Relaxed structures: Au2ZnAt4

In Au2ZnAt4, one Au atom in 8 was replaced by Mg, Pt or Hg. All runs used one cell of 28 atoms, in which the atoms and the lattice relaxed.

Au2ZnAt4 (P-42m), relaxed in PBEsol:
{"group": "P-42m", "cell": {"a": 6.478, "c": 6.034}, "sites": [["At", "4n", 0.2416, 0.2416, 0.2777], ["Au", "2e", 0, 0.5, 0], ["Zn", "1b", 0.5, 0.5, 0.5]]}

Mg substituting for Au in Au2ZnAt4 (P-42m), 1 in 8, relaxed in PBEsol:
{"group": "I222", "cell": {"a": 12.272, "b": 12.908, "c": 13.049}, "sites": [["At", "8k", 0.1361, 0.1249, 0.629], ["At", "8k", 0.1368, 0.3791, 0.8701], ["At", "8k", 0.1371, 0.3805, 0.3704], ["At", "8k", 0.1415, 0.1181, 0.1274], ["Au", "2a", 0, 0, 0], ["Au", "2b", 0, 0.5, 0.5], ["Au", "2d", 0, 0.5, 0], ["Au", "8k", 0.009, 0.2522, 0.2417], ["Mg", "2c", 0, 0, 0.5], ["Zn", "8k", 0.2468, 0.2475, 0.9952]]}

Mg substituting for Au in Au2ZnAt4 (P-42m), 1 in 8, relaxed in r2SCAN:
{"group": "I222", "cell": {"a": 12.573, "b": 13.08, "c": 13.401}, "sites": [["At", "8k", 0.125, 0.1304, 0.6248], ["At", "8k", 0.1345, 0.3781, 0.3714], ["At", "8k", 0.1435, 0.3857, 0.8714], ["At", "8k", 0.1442, 0.1246, 0.1172], ["Au", "2a", 0, 0, 0], ["Au", "2b", 0, 0.5, 0.5], ["Au", "2d", 0, 0.5, 0], ["Au", "8k", 0.0314, 0.2824, 0.2068], ["Mg", "2c", 0, 0, 0.5], ["Zn", "8k", 0.2445, 0.2454, 0.4923]]}

Pt substituting for Au in Au2ZnAt4 (P-42m), 1 in 8, relaxed in PBEsol:
{"group": "I222", "cell": {"a": 12.185, "b": 12.775, "c": 12.856}, "sites": [["At", "8k", 0.1362, 0.3779, 0.1162], ["At", "8k", 0.1371, 0.1314, 0.8788], ["At", "8k", 0.1381, 0.1312, 0.3798], ["At", "8k", 0.139, 0.3694, 0.6206], ["Au", "2a", 0, 0, 0], ["Au", "2b", 0, 0.5, 0.5], ["Au", "2c", 0, 0, 0.5], ["Au", "8k", 0.0054, 0.2553, 0.2473], ["Pt", "2d", 0, 0.5, 0], ["Zn", "8k", 0.2483, 0.0001, 0.2494]]}

Pt substituting for Au in Au2ZnAt4 (P-42m), 1 in 8, relaxed in r2SCAN:
{"group": "I222", "cell": {"a": 12.421, "b": 12.89, "c": 13.196}, "sites": [["At", "8k", 0.1309, 0.1319, 0.8744], ["At", "8k", 0.1337, 0.1303, 0.3751], ["At", "8k", 0.1376, 0.3878, 0.1218], ["At", "8k", 0.1426, 0.3703, 0.6176], ["Au", "2a", 0, 0, 0], ["Au", "2b", 0, 0.5, 0.5], ["Au", "2c", 0, 0, 0.5], ["Au", "8k", 0.0073, 0.2703, 0.2512], ["Pt", "2d", 0, 0.5, 0], ["Zn", "8k", 0.2421, 0.0026, 0.2444]]}

Hg substituting for Au in Au2ZnAt4 (P-42m), 1 in 8, relaxed in PBEsol:
{"group": "I222", "cell": {"a": 12.158, "b": 12.934, "c": 13.173}, "sites": [["At", "8k", 0.1365, 0.1306, 0.8815], ["At", "8k", 0.1371, 0.1263, 0.3768], ["At", "8k", 0.1377, 0.3729, 0.6221], ["At", "8k", 0.1498, 0.362, 0.1309], ["Au", "2a", 0, 0, 0], ["Au", "2b", 0, 0.5, 0.5], ["Au", "2c", 0, 0, 0.5], ["Au", "8k", 0.003, 0.2488, 0.7486], ["Hg", "2d", 0, 0.5, 0], ["Zn", "8k", 0.2455, 0.0011, 0.7538]]}

Hg substituting for Au in Au2ZnAt4 (P-42m), 1 in 8, relaxed in r2SCAN:
{"group": "I222", "cell": {"a": 12.37, "b": 13.16, "c": 13.442}, "sites": [["At", "8k", 0.1349, 0.1287, 0.8799], ["At", "8k", 0.1359, 0.1231, 0.3739], ["At", "8k", 0.1364, 0.3759, 0.6246], ["At", "8k", 0.1489, 0.3636, 0.1347], ["Au", "2a", 0, 0, 0], ["Au", "2b", 0, 0.5, 0.5], ["Au", "2c", 0, 0, 0.5], ["Au", "8k", 0.0043, 0.2483, 0.748], ["Hg", "2d", 0, 0.5, 0], ["Zn", "8k", 0.2454, 0.002, 0.7543]]}
